Relaxed crystal structures

Cs2CrCl4 (I4/mmm), relaxed in r2SCAN:
{"group": "I4/mmm", "cell": {"a": 5.132, "c": 16.707}, "sites": [["Cs", "4e", 0, 0, 0.3577], ["Cr", "2a", 0, 0, 0], ["Cl", "4c", 0, 0.5, 0], ["Cl", "4e", 0, 0, 0.1457]]}

Cs2MgCl4 (I4/mmm), no spin, relaxed in r2SCAN:
{"group": "I4/mmm", "cell": {"a": 5.102, "c": 16.966}, "sites": [["Cs", "4e", 0, 0, 0.3557], ["Mg", "2a", 0, 0, 0], ["Cl", "4c", 0, 0.5, 0], ["Cl", "4e", 0, 0, 0.1474]]}
